Relaxed surfaces of AsDy15O24 (P1)

Miller indices refer to the conventional cell with roughly a = 9.2 Å, b = 9.2 Å, c = 9.2 Å, alpha = 109.5°, beta = 109.5°, gamma = 109.5°. A slab's termination, or an adsorbate's site, needn't be the most stable one. Unless it was free, the lattice is the bulk crystal's, which may come from another functional.

A (111) slab (4 As, 60 Dy and 96 O atoms), relaxed in r2SCAN with the first 73 atoms held:
160
Lattice="14.9917 0 0 -7.4639 13.0456 0 0 0 26.7849" pbc="T T F"
O 7.167 0.204 11.005
O 3.953 0.144 11.131
O -2.012 3.645 11.083
O 11.339 6.303 11.086
O -0.159 6.695 11.223
O 5.517 9.615 11.155
O -1.686 10.056 11.303
O 1.988 9.651 11.536
Dy 9.127 1.312 11.602
Dy 4.017 4.614 11.621
Dy 9.411 7.428 11.594
Dy 1.91 7.485 11.609
Dy -2.075 7.834 11.59
Dy 0.318 11.083 11.558
As 2.235 0.769 11.706
Dy 0.048 4.428 11.806
Dy 7.483 4.419 11.767
Dy -3.663 10.911 11.786
Dy 3.762 10.958 11.777
Dy 11.044 4.251 11.911
Dy 5.622 1.522 12.03
Dy 13.167 1.454 11.979
Dy 5.923 7.574 11.974
Dy 7.258 10.839 11.982
O -5.738 12.073 12.14
O 0.146 2.292 12.364
O 5.595 12.282 12.36
O 2.056 5.292 12.478
O -4.047 8.832 12.459
O 2.083 12.367 12.512
O 11.049 2.057 12.604
O 7.872 8.732 12.582
O 3.917 2.78 12.731
O 7.576 2.419 12.839
O 5.748 5.428 12.823
O 9.229 5.362 13.007
O -1.653 7.741 13.778
O 1.836 7.843 13.817
O 0.014 10.836 13.844
O -3.479 11.276 14.012
O -0.312 4.578 14.059
O 5.5 8.018 14.137
O 3.86 10.677 14.14
O 5.502 0.943 14.209
O 11.465 4.517 14.185
O 7.353 11.068 14.276
O 13.29 1.384 14.357
O 1.972 0.978 14.589
Dy 0.302 2.411 14.612
Dy 1.931 11.801 14.648
Dy 5.438 12.207 14.644
Dy 1.648 5.685 14.656
Dy -3.462 8.987 14.675
Dy -5.569 11.859 14.662
Dy 11.313 2.238 14.84
Dy 3.746 2.286 14.83
As 9.747 5.142 14.76
Dy 0.003 8.793 14.82
Dy 7.561 8.802 14.86
Dy 7.242 2.167 15.036
Dy 5.687 5.827 15.032
Dy 3.564 8.625 14.964
Dy -1.556 11.947 15.028
Dy -1.857 5.896 15.084
O 9.238 3.401 15.193
O 5.58 3.61 15.414
O 7.658 6.665 15.418
O 10.929 0.16 15.513
O -5.424 9.666 15.531
O 7.856 0.06 15.636
O 2.068 3.694 15.565
O 3.569 6.43 15.658
O -3.563 7.154 15.785
O -5.665 12.02 7.734
O 5.688 12.027 7.817
O 0.114 2.121 7.871
O 11.426 2.4 8.025
O 7.298 8.789 8.084
O 3.819 1.996 8.179
O 7.345 2.326 8.198
O 9.463 5.318 8.222
O 5.807 5.645 8.224
O -1.938 12.25 8.194
O -1.998 5.289 8.277
O 3.948 8.822 8.359
Dy 14.978 0.018 8.518
Dy 11.569 0.317 8.616
Dy 9.398 3.094 8.554
Dy 5.439 3.443 8.568
Dy 7.748 6.695 8.588
Dy 9.114 10.04 8.651
Dy -3.923 12.908 8.738
Dy 1.895 2.879 8.842
Dy -1.587 3.201 8.847
Dy 7.4 0.136 8.857
Dy 11.282 6.458 8.867
Dy 3.841 6.566 8.86
As 2.534 9.692 8.929
Dy 5.769 10.127 8.872
Dy -0.229 6.422 9.058
Dy -1.773 10.211 9.059
O 1.766 7.356 9.179
O -1.941 7.965 9.199
O 0.238 11.001 9.341
O 9.525 0.837 9.432
O 3.437 4.484 9.409
O 9.636 7.944 9.443
O 3.517 11.103 9.482
O 0.387 4.363 9.57
O -3.91 10.68 9.562
O 13.201 1.003 9.781
O 7.613 11.071 9.782
O 1.693 0.915 9.946
O 5.836 3.382 10.689
O 9.317 3.504 10.703
O 7.515 6.454 10.749
O 4.033 6.91 10.954
O -1.73 9.787 15.845
O 0.064 6.791 15.851
O 1.831 9.903 16.01
O -0.072 2.132 16.795
O 5.856 12.112 16.783
O -5.704 12.189 16.811
O 11.447 2.567 16.988
O 7.083 8.914 17.015
O 3.929 1.97 17.066
O -1.97 12.45 17.113
O -2.085 5.227 17.173
O 3.973 8.813 17.23
O 7.287 2.404 17.331
O 5.894 5.735 17.416
Dy 9.39 3.091 17.61
Dy 5.358 3.537 17.603
Dy 7.896 6.755 17.558
Dy 7.608 0.023 17.834
Dy 11.444 0.346 17.759
Dy 1.898 3.108 17.826
As 2.416 9.78 17.813
Dy 9.192 10.072 17.815
O 9.473 5.211 17.946
Dy 3.66 6.511 17.857
Dy -3.691 6.744 17.87
Dy 5.722 10.329 17.924
Dy -4.044 12.985 17.939
Dy -1.516 3.169 17.976
O 3.474 11.2 18.038
Dy 0.014 0.146 18.086
Dy -0.189 6.45 18.078
Dy -1.83 10.127 18.061
O 1.762 7.184 18.305
O 9.556 7.984 18.275
O 9.49 1.052 18.437
O 3.557 4.44 18.434
O 0.055 11.067 18.449
O -1.878 7.898 18.453
O -3.852 10.846 18.544
O 0.205 4.35 18.601
O 1.823 1.15 18.833
O 13.158 1.155 18.83
O 7.483 11.082 18.859

A (111) slab (4 As, 60 Dy and 96 O atoms), relaxed in r2SCAN with the first 68 atoms held:
160
Lattice="14.9917 0 0 -7.4639 13.0456 0 0 0 27.3869" pbc="T T F"
O -1.67 7.666 11.494
O 1.819 7.769 11.533
O -0.003 10.762 11.56
O -3.496 11.201 11.728
O -0.33 4.503 11.775
O 5.484 0.868 11.925
O 11.448 4.443 11.901
O 5.483 7.944 11.853
O 3.843 10.602 11.856
O 7.336 10.994 11.993
O 13.273 1.309 12.073
O 1.955 0.904 12.306
Dy 0.285 2.336 12.328
Dy 1.631 5.611 12.373
Dy -3.479 8.913 12.391
Dy 1.914 11.726 12.364
Dy -5.586 11.784 12.379
Dy 5.42 12.133 12.36
Dy 3.729 2.211 12.547
As 9.73 5.068 12.476
Dy -0.014 8.718 12.537
Dy 11.296 2.164 12.556
Dy 7.543 8.727 12.576
Dy 5.67 5.753 12.749
Dy 3.547 8.55 12.681
Dy -1.573 11.873 12.744
Dy 7.225 2.092 12.752
Dy -1.875 5.821 12.801
O 9.221 3.327 12.91
O 5.563 3.535 13.13
O 7.641 6.591 13.135
O 10.912 0.086 13.229
O -5.441 9.591 13.248
O 2.051 3.62 13.282
O 3.552 6.356 13.374
O 0.375 13.031 13.352
O -3.58 7.079 13.501
O 0.079 6.718 13.609
O -1.749 9.726 13.593
O 1.733 9.661 13.778
O 5.842 12.04 14.548
O -0.018 2.09 14.614
O -5.66 12.142 14.587
O 11.48 2.529 14.782
O 7.183 8.877 14.829
O 3.827 1.93 14.91
O -1.997 12.317 14.907
O 7.321 2.322 15.047
O -1.995 5.241 14.979
O 3.968 8.816 14.955
O 5.793 5.683 15.127
Dy 11.497 0.24 15.445
Dy 1.899 3.054 15.418
Dy 9.39 3.112 15.433
Dy 5.405 3.461 15.414
O 9.467 5.277 15.36
Dy 7.797 6.71 15.382
Dy 9.143 9.984 15.426
As 2.251 9.441 15.53
Dy 14.962 0.046 15.591
Dy 7.528 0.055 15.63
Dy 3.816 6.537 15.61
Dy -3.75 6.585 15.601
Dy -3.933 12.924 15.735
Dy -1.589 3.201 15.798
Dy -0.254 6.466 15.806
Dy -1.809 10.126 15.803
Dy 5.638 10.195 15.854
O -5.333 11.043 8.09
O 5.667 3.325 8.502
O 9.265 3.252 8.528
O 7.603 6.431 8.636
As -5.378 12.767 8.583
O 11.3 6.263 8.94
O 3.92 6.797 8.886
O 7.192 0.026 8.952
O -2 3.496 8.959
O -0.17 6.603 8.966
O -1.646 9.852 9.016
O -3.631 12.961 8.971
O 1.969 9.635 9.054
O 5.532 9.619 9.068
Dy 7.436 4.308 9.273
Dy 1.895 7.387 9.343
Dy -2.049 7.666 9.336
Dy 4.096 4.572 9.429
Dy 0.235 11.012 9.375
Dy 8.962 1.295 9.46
Dy 11.013 4.129 9.488
Dy -3.575 10.752 9.514
Dy -0.075 4.387 9.609
Dy 9.392 7.194 9.553
Dy 5.9 7.495 9.6
Dy 3.804 10.767 9.626
Dy 5.454 1.432 9.651
Dy 7.328 10.709 9.745
Dy 13.191 1.457 9.815
O 5.556 12.248 10.007
O 0.137 2.268 10.14
O 1.986 5.2 10.218
O -4.036 8.718 10.244
O -5.956 12.17 10.171
O 2.125 12.252 10.263
O 11.011 1.928 10.385
O 7.925 8.68 10.381
O 3.869 2.757 10.516
O 7.5 2.369 10.586
O 5.766 5.35 10.576
O 9.197 5.251 10.764
O 1.712 7.686 16.039
O 0.234 10.927 16.159
O 9.541 0.94 16.319
O 3.413 4.491 16.277
O -1.95 7.887 16.258
O 9.583 8.004 16.319
O 0.374 4.403 16.422
O -3.899 10.632 16.387
O 3.906 11.445 16.58
O 13.211 1.056 16.682
O 7.536 11.085 16.676
O 1.685 1.16 16.859
O 5.727 3.281 17.607
O 9.331 3.51 17.711
O 7.592 6.358 17.7
O 3.968 6.846 17.808
O 7.179 0.163 17.853
O -3.211 12.966 17.866
O -1.903 3.658 17.985
O 5.431 9.482 17.983
O 11.237 6.234 18.141
O -0.222 6.646 18.177
O -1.515 9.993 18.247
Dy 0.444 11.043 18.296
Dy 1.917 7.428 18.364
Dy -2.112 7.87 18.425
Dy 3.896 4.624 18.505
Dy 9.435 7.686 18.451
Dy 9.146 1.256 18.578
Dy 0.211 4.425 18.555
Dy -3.76 10.921 18.567
Dy 3.815 11.004 18.647
As 1.928 1.247 18.686
Dy 5.593 1.408 18.681
Dy 11.134 4.083 18.671
Dy 7.311 4.257 18.65
Dy 6.004 7.413 18.748
Dy 13.195 1.27 18.825
O 3.192 2.5 18.797
O 2.027 9.507 18.772
Dy 7.302 10.705 18.86
O 0.354 2.209 18.986
O -5.714 11.275 19.108
O 2.11 12.272 19.109
O -3.889 8.797 19.217
O 11.221 2.02 19.349
O 2.002 5.387 19.262
O 5.655 12.194 19.277
O 7.694 8.588 19.441
O 7.431 2.309 19.612
O 5.687 5.376 19.577

A (1-31) slab (4 As, 60 Dy and 96 O atoms), relaxed in r2SCAN with the first 68 atoms held:
160
Lattice="14.9893 0 0 -7.4635 13.0018 0 0 0 27.4874" pbc="T T F"
O -3.372 8.961 11.47
O -1.877 11.978 11.543
O -5.45 11.837 11.567
O -0.156 8.531 11.795
O 4.075 2.136 11.865
O -1.612 5.735 11.931
O 7.566 8.919 11.869
O 7.211 2.214 11.973
O 5.881 11.658 11.969
O 5.537 5.276 12.056
O 4.025 8.633 12.111
O 1.85 5.655 12.15
As 9.075 7.805 12.26
Dy 2.185 0.941 12.434
Dy 5.843 7.444 12.398
Dy 1.92 7.912 12.434
Dy -0.169 10.734 12.426
Dy 3.594 4.246 12.475
Dy 7.549 4.317 12.605
Dy 0.02 4.392 12.568
Dy -3.67 10.835 12.616
Dy 3.821 10.891 12.6
Dy 5.666 0.84 12.809
Dy 13.184 0.824 12.806
Dy 9.213 1.277 12.837
Dy 11.522 4.527 12.81
Dy -2.097 7.767 12.808
Dy 7.877 11.022 12.857
O 7.97 6.573 13.066
O 11.089 0.092 13.182
O -1.725 3.086 13.163
O 9.573 3.478 13.191
O 1.789 10.084 13.314
O 0.303 0.246 13.423
O 0.189 12.708 13.45
O 1.686 2.956 13.54
O 11.103 6.56 13.466
O -1.818 9.963 13.688
O -3.715 12.923 13.661
O -5.32 10.085 13.799
O 4.138 4.648 14.535
O 2.06 7.524 14.631
O 5.633 7.664 14.608
O 7.354 4.218 14.859
O 0.086 4.605 14.934
O 4.121 10.825 14.929
O 5.898 1.422 14.995
O -1.599 7.344 15.034
O 7.258 10.902 15.038
O 13.046 0.962 15.121
O 9.36 1.342 15.215
O 11.535 4.319 15.175
As 1.596 3.491 15.325
Dy -1.636 3.131 15.462
Dy 9.43 3.599 15.498
Dy 7.341 6.421 15.491
Dy 2.231 9.63 15.499
Dy 3.64 12.934 15.54
Dy 7.53 0.079 15.633
Dy 0.069 0.004 15.669
Dy 3.84 6.522 15.681
Dy -3.658 6.578 15.664
Dy 4.042 0.214 15.875
Dy 5.413 3.454 15.873
Dy 0.397 6.709 15.921
Dy -1.759 9.513 15.87
Dy 5.712 9.529 15.874
Dy 9.259 9.965 15.902
O 9.54 3.247 8.637
O -1.845 3.253 8.609
O 11.306 0.118 8.686
O 3.809 6.515 8.836
O -1.95 9.592 8.853
O 7.414 12.852 8.901
O 6.957 0.554 8.983
O 5.726 3.202 9.01
O -3.493 6.495 9.026
O -3.561 12.909 9.049
O -0.094 6.539 9.069
O -5.599 9.924 9.09
O 5.777 9.953 9.17
Dy 11.354 2.278 9.361
Dy -3.78 8.619 9.395
Dy -1.553 11.825 9.388
Dy -5.544 12.175 9.397
Dy -0.235 2.035 9.494
As 2.349 12.456 9.496
Dy 7.687 2.395 9.612
Dy -1.718 5.222 9.637
Dy 9.747 5.19 9.556
Dy -0.052 8.716 9.636
Dy 7.55 8.854 9.639
Dy 3.997 2.058 9.665
Dy 5.404 5.201 9.737
Dy 4.117 8.473 9.666
Dy 5.539 12.077 9.704
Dy 1.867 5.772 9.769
O 3.445 4.209 10.234
O 5.986 7.387 10.187
O 2.035 7.987 10.222
O 1.819 1.391 10.303
O 0.263 10.784 10.296
O 7.794 4.661 10.448
O 0.207 3.998 10.464
O 3.351 11.319 10.504
O 9.652 0.916 10.623
O 9.15 7.295 10.554
O 13.112 1.259 10.671
O 11.241 4.135 10.69
O 0.501 2.258 16.148
O -3.859 8.817 16.34
O -1.704 11.713 16.295
O -5.348 12.176 16.328
O 9.296 5.746 16.42
O 7.704 8.416 16.541
O 0.34 8.985 16.532
O 3.609 2.216 16.558
O 3.798 8.594 16.747
O 1.886 11.688 16.73
O 5.684 5.665 16.786
O 2.187 5.832 16.932
O 11.637 0.412 17.582
O -1.88 3.313 17.681
O 9.533 3.075 17.758
O 7.239 0.546 17.885
O -3.294 6.522 17.948
O 7.369 12.882 17.918
O 5.82 3.105 18.088
O -0.244 6.687 18.136
O 5.913 10.121 18.136
O -5.614 10.121 18.415
Dy -1.472 11.872 18.426
O -3.349 12.991 18.404
Dy -3.923 8.562 18.505
O -1.907 9.615 18.508
As 1.978 12.023 18.539
Dy -5.509 12.344 18.485
Dy -0.104 2.134 18.734
Dy 3.72 2.333 18.659
Dy 11.504 2.333 18.742
Dy 7.737 2.5 18.742
Dy 9.698 5.371 18.666
Dy 7.588 8.633 18.686
Dy 0.227 8.766 18.674
Dy 5.424 12.266 18.782
Dy -1.756 5.157 18.854
Dy 5.704 5.301 18.929
Dy 4.039 8.838 18.851
Dy 1.797 5.66 18.991
O 0.615 10.979 19.036
O 3.374 11.009 19.042
O 1.851 1.406 19.292
O 3.672 4.483 19.336
O 9.319 7.44 19.278
O 5.739 7.505 19.305
O 0.18 4.21 19.432
O 2.12 7.857 19.408
O 7.721 4.579 19.459
O 11.377 4.307 19.688
O 13.131 1.232 19.763

A (-311) slab (4 As, 60 Dy and 96 O atoms), relaxed in r2SCAN with the first 74 atoms held:
160
Lattice="14.9375 0 0 7.4296 13.0571 0 0 0 26.6826" pbc="T T F"
O 0.277 0.111 10.99
O 10.831 6.251 11.032
O 18.435 6.81 11.027
O 3.442 0.018 11.13
O 9.471 3.53 11.145
O 16.936 9.547 11.121
O 7.915 6.529 11.237
O 9.155 10.3 11.207
As 9.474 7.505 11.292
O 5.469 9.579 11.29
Dy 3.456 4.486 11.548
Dy 13.285 1.247 11.576
Dy 5.57 7.349 11.594
Dy 13.017 7.392 11.63
Dy 7.192 11.061 11.621
Dy 18.66 10.872 11.733
Dy 7.442 4.308 11.808
Dy 14.939 4.369 11.775
Dy 11.156 10.859 11.81
Dy 15.106 10.685 11.93
Dy 5.352 0.951 11.981
Dy 1.854 1.382 11.961
Dy 11.412 4.202 12.028
Dy 16.546 7.471 12.007
Dy 9.325 1.424 12.05
O 7.195 2.16 12.319
O 5.468 5.221 12.438
O 13.251 11.839 12.382
O 16.813 12.174 12.466
O 20.27 12.269 12.494
O 11.44 1.991 12.598
O 3.839 2.524 12.617
O 14.617 8.627 12.592
O 11.712 8.849 12.563
O 14.798 2.317 12.849
O 13.157 5.489 12.82
O 16.694 5.319 12.888
O 5.627 7.798 13.794
O 7.502 10.787 13.828
O 9.136 7.627 13.936
O 7.726 4.479 14.052
O 18.28 10.619 14.094
O 10.947 11.178 14.089
O 2.018 0.858 14.183
O 10.891 4.385 14.192
O 16.919 7.898 14.207
O 9.174 1.611 14.269
O 15.364 10.896 14.299
O 5.488 0.889 14.352
As 16.923 11.872 14.355
Dy 5.796 5.615 14.638
Dy 10.905 8.853 14.61
Dy 7.211 2.372 14.683
Dy 13.019 11.717 14.656
Dy 20.466 11.759 14.692
Dy 3.742 2.183 14.795
Dy 7.45 8.736 14.838
Dy 11.176 2.169 14.872
Dy 14.891 8.676 14.87
Dy 15.125 1.995 14.992
Dy 12.801 5.318 15.044
Dy 9.303 5.749 15.023
Dy 16.774 5.791 15.112
Dy 18.861 8.57 15.09
Dy 9.057 11.838 15.069
O 13.27 3.149 15.444
O 14.644 6.528 15.382
O 16.832 3.485 15.528
O 12.916 9.588 15.501
O 11.731 0.159 15.625
O 5.352 3.579 15.556
O 3.952 6.359 15.661
O 11.288 6.892 15.679
O 22.066 12.994 15.654
O 7.403 2.147 7.792
O 13.076 12.037 7.765
O 16.711 12.045 7.765
O 11.069 2.404 8.112
O 15.081 8.833 8.054
O 9.461 5.242 8.195
O 12.995 5.23 8.24
O 16.631 6.064 8.244
O 18.448 8.745 8.234
O 9.409 12.139 8.215
O 15.324 2.207 8.402
Dy 7.452 0.026 8.52
O 3.226 1.946 8.552
Dy 13.073 3.028 8.59
Dy 14.704 6.749 8.594
Dy 13.35 10.04 8.623
Dy 10.849 0.212 8.652
Dy 5.555 2.91 8.714
As 1.935 3.156 8.653
Dy 0.123 0.003 8.846
Dy 11.231 6.345 8.805
Dy 18.525 6.603 8.815
Dy 16.769 10.076 8.792
Dy 9.084 3.111 8.854
Dy 11.37 12.849 8.92
Dy 7.714 6.26 9
Dy 20.215 9.641 9.066
Dy 9.313 10.149 9.107
O 7.142 10.841 9.188
O 13.002 0.808 9.339
O 5.891 7.475 9.255
O 9.371 7.829 9.36
O 12.718 7.897 9.426
O 4.227 4.529 9.488
O 7.103 4.278 9.575
O 11.398 10.633 9.579
O 18.787 11.276 9.59
O 9.223 0.958 9.818
O 5.725 1.091 9.783
O 14.824 11.074 9.786
O 16.628 3.253 10.576
O 13.139 3.422 10.714
O 14.965 6.398 10.769
O 7.297 6.697 15.887
O 9.208 9.7 15.891
O 5.667 9.846 15.855
O 7.487 2.085 16.83
O 13.069 12.147 16.805
O 16.561 12.029 16.858
O 15.218 8.814 17.034
O 3.427 1.896 17.074
O 10.948 2.532 17.06
O 9.481 5.233 17.203
O 18.308 8.672 17.197
O 9.408 12.293 17.212
O 15.096 2.094 17.262
O 12.94 5.199 17.447
O 16.596 6.014 17.377
As 2.348 3.299 17.481
Dy 13.091 2.915 17.612
Dy 14.574 6.764 17.614
Dy 10.941 0.167 17.776
Dy 5.631 3.001 17.793
Dy 3.756 6.557 17.809
Dy 11.138 6.677 17.829
Dy 13.253 9.97 17.817
Dy 22.216 13.039 17.824
O 3.787 4.314 17.938
Dy 8.994 3.096 17.99
Dy 7.613 6.439 18.049
Dy 16.737 10.255 17.958
Dy 11.46 12.851 18.024
Dy 7.474 0.018 18.088
Dy 20.281 9.72 18.062
Dy 9.289 10.061 18.068
O 5.688 7.519 18.446
O 9.313 7.842 18.403
O 12.845 7.888 18.407
O 7.238 10.815 18.402
O 12.924 0.889 18.475
O 18.715 11.123 18.541
O 7.157 4.355 18.571
O 11.297 10.753 18.614
O 5.605 1.089 18.821
O 9.222 1.121 18.853
O 14.877 10.998 18.866

A (11-3) slab (4 As, 60 Dy and 96 O atoms), relaxed in r2SCAN with the first 74 atoms held:
160
Lattice="14.9375 0 0 7.4279 13.0194 0 0 0 26.6799" pbc="T T F"
O 11.731 6.541 10.915
O 7.349 0.299 11.015
O 22.112 12.767 10.983
O 5.821 3.022 11.112
O 14.637 6.492 11.134
O 20.624 10.004 11.092
O 12.935 9.555 11.215
O 11.419 12.972 11.236
O 9.225 10.011 11.274
Dy 14.7 2.043 11.585
Dy 10.924 8.468 11.605
Dy 13.264 11.758 11.59
Dy 16.77 12.166 11.594
Dy 9.305 12.264 11.584
As 9.494 4.889 11.748
Dy 11.231 2.084 11.801
Dy 3.727 2.152 11.84
Dy 7.469 8.642 11.792
Dy 14.91 8.653 11.86
Dy 7.676 2.205 12.044
Dy 5.589 5.12 11.997
Dy 13.037 5.169 11.969
Dy 16.565 5.55 12.023
Dy 18.88 8.823 12.034
Dy 20.269 12.039 12.006
O 1.725 1.395 12.161
O 3.517 4.405 12.312
O 5.646 7.343 12.321
O 16.939 7.765 12.367
O 9.155 7.418 12.529
O 15.194 10.821 12.46
O 15.01 4.026 12.592
O 7.934 4.507 12.648
O 18.358 10.921 12.595
O 9.506 1.059 12.84
O 10.85 4.219 12.839
O 12.977 1.229 12.868
O 11.307 8.808 13.812
O 12.82 11.931 13.816
O 9.363 11.873 13.895
O 4.282 2.179 13.986
O 14.663 8.405 14.054
O 7.328 8.957 14.086
O 7.188 2.131 14.205
O 13.176 5.643 14.163
O 20.738 11.68 14.183
O 5.487 5.194 14.286
O 16.714 5.65 14.346
O 18.908 8.611 14.307
Dy 3.476 4.107 14.676
Dy 5.815 7.397 14.661
Dy 9.322 7.804 14.665
Dy 16.793 7.902 14.655
Dy 14.679 10.701 14.656
As 2.045 0.528 14.82
Dy 7.462 4.291 14.931
Dy 14.958 4.281 14.863
Dy 11.21 10.742 14.872
Dy 18.644 10.81 14.911
Dy 5.588 0.807 15.04
Dy 13.078 0.759 15.068
Dy 9.116 1.189 15.094
Dy 11.432 4.462 15.105
Dy 12.82 7.678 15.077
Dy 7.656 10.864 15.115
O 16.642 10.053 15.232
O 11.006 0.043 15.383
O 13.135 2.981 15.392
O 9.49 3.404 15.438
O 7.745 6.46 15.531
O 16.644 3.056 15.6
O 0.485 0.145 15.719
O 10.91 6.56 15.666
O 14.989 12.684 15.663
O 3.693 4.416 7.786
O 5.429 7.598 7.79
O 16.817 7.556 7.876
O 12.813 1.161 8.042
O 14.898 4.558 8.04
O 7.379 10.719 8.025
O 5.733 1.296 8.234
O 7.248 4.196 8.161
O 13.264 7.448 8.181
O 9.233 1.496 8.326
O 11.447 4.322 8.349
Dy 9.32 3.702 8.505
O 9.259 6.045 8.505
Dy 7.101 6.395 8.548
Dy 13.296 3.17 8.596
Dy 3.753 6.426 8.58
As 16.943 9.171 8.632
Dy 10.996 0.024 8.669
Dy 16.794 3.574 8.691
Dy 7.52 0.189 8.82
Dy 11.339 6.478 8.764
Dy 21.862 12.775 8.767
Dy 5.351 3.379 8.851
Dy 15.115 6.528 8.886
Dy 5.7 9.56 8.869
O 19.97 11.617 8.883
Dy 4.015 0.182 9.049
Dy 13.096 9.432 9.035
Dy 9.084 9.938 9.048
O 11.002 8.818 9.228
O 13.15 11.656 9.229
O 9.513 12.112 9.282
O 15.169 2.088 9.421
O 16.628 11.884 9.456
O 3.404 2.216 9.604
O 7.556 8.357 9.623
O 15.403 8.949 9.622
O 16.959 5.392 9.844
O 18.275 8.697 9.753
O 5.446 5.614 9.854
O 11.265 0.218 10.828
O 9.38 3.274 10.824
O 12.847 3.276 10.813
O 9.491 9.717 15.946
O 10.841 12.86 15.945
O 12.958 9.888 15.975
O 16.882 7.227 16.774
O 3.836 4.486 16.875
O 5.381 7.61 16.894
O 19.249 10.899 17.027
O 7.246 4 17.119
O 14.757 4.652 17.123
O 5.81 1.251 17.256
O 13.215 7.309 17.299
O 7.147 10.866 17.291
O 12.921 0.797 17.444
O 9.25 1.276 17.523
O 11.491 4.257 17.46
Dy 13.39 3.046 17.603
Dy 9.323 3.565 17.645
Dy 18.399 12.748 17.61
Dy 16.806 3.492 17.801
Dy 7.203 6.38 17.838
Dy 11.109 6.572 17.848
Dy 14.885 12.814 17.817
Dy 0.186 0.001 17.916
Dy 15.326 6.637 18.009
Dy 5.521 9.388 18.043
As 16.909 9.603 17.995
Dy 3.937 0.115 18.13
Dy 5.26 3.449 18.052
Dy 18.605 6.475 18.055
Dy 13.099 9.483 18.107
Dy 9.107 9.835 18.117
O 15.193 2.09 18.431
O 9.23 5.636 18.398
O 11.042 8.72 18.467
O 16.676 11.479 18.475
O 13.083 11.694 18.461
O 9.468 12.015 18.55
O 3.519 2.165 18.621
O 7.503 8.454 18.625
O 15.298 8.919 18.674
O 16.878 5.426 18.914
O 5.509 5.461 18.885
O 18.328 8.811 18.902

A (10-1) slab (2 As, 30 Dy and 48 O atoms), relaxed in r2SCAN with the first 33 atoms held:
80
Lattice="9.1617 0 0 -2.983 8.6968 0 0 0 29.1394" pbc="T T F"
Dy 3.246 1.348 11.732
Dy 6.387 5.765 11.781
O 0.626 7.824 11.835
O 2.368 3.546 11.923
O -0.601 5.167 11.905
Dy 2.908 7.731 11.997
Dy 8.983 0.159 13.393
O -0.823 2.453 13.414
O 5.474 4.389 13.446
O -2.067 7.013 13.491
Dy 6.11 2.105 13.593
O 2.389 6.2 13.57
Dy 0.028 6.501 13.664
O 3.872 1.941 13.853
Dy 3.196 4.141 13.862
O 6.765 0.02 13.974
As 6.051 5.006 15.166
O 0.772 7.899 15.348
O 0.68 0.826 15.358
O -0.227 5.191 15.435
Dy -0.172 3.025 15.507
Dy 2.903 7.316 15.502
O 2.039 3.365 15.586
O 6.469 3.26 15.672
O 4.299 5.238 15.681
Dy 2.861 1.2 15.771
O 3.899 8.609 17.046
Dy -0.196 6.619 17.108
O 4.104 2.293 17.327
O 6.717 6.518 17.26
Dy 3.047 4.302 17.423
O 2.087 6.353 17.415
Dy 6.176 8.659 17.362
O 3.679 5.246 7.911
O 7.044 3.761 7.982
O 5.81 0.833 8.142
As 3.103 1.031 8.068
Dy -0.186 2.943 8.187
Dy 2.975 7.44 8.172
O 5.083 7.641 8.307
O 1.311 1.197 8.372
Dy 5.811 5.538 8.365
O 0.419 8.083 8.639
O 3.555 2.065 9.547
Dy 5.98 2.317 9.547
O 0.782 4.301 9.475
Dy 3.041 4.388 9.789
O -1.975 6.608 9.849
O 8.201 2.04 9.944
Dy -2.937 8.625 9.85
O 2.518 6.551 10.139
O 5.245 4.473 10.226
Dy 0.197 6.44 10.166
O 5.588 1.309 11.588
Dy 0.214 3.118 11.554
O 5.107 7.636 11.581
O 1.058 0.985 11.701
Dy 6.303 2.009 17.625
O -0.575 2.244 17.59
O 2.263 0.111 17.7
Dy 3.27 7.406 19.018
O 2.008 3.25 19.132
O 4.113 5.273 19.134
O -0.498 5.53 19.083
Dy 6.32 5.682 19.253
O 5.454 0.82 19.426
Dy 3.241 1.361 19.354
O 6.654 3.419 19.388
O 5.466 7.87 19.39
Dy -0.189 3.308 19.659
O -0.71 8.649 20.722
Dy 2.787 4.48 20.826
O 2.216 6.699 20.78
Dy 6.092 2.126 20.971
Dy 0.016 6.427 20.984
O 8.262 1.677 21.085
O 4.036 2.712 21.149
Dy -2.741 8.46 21.188
O 6.916 6.336 21.306
O 0.692 4.393 21.376
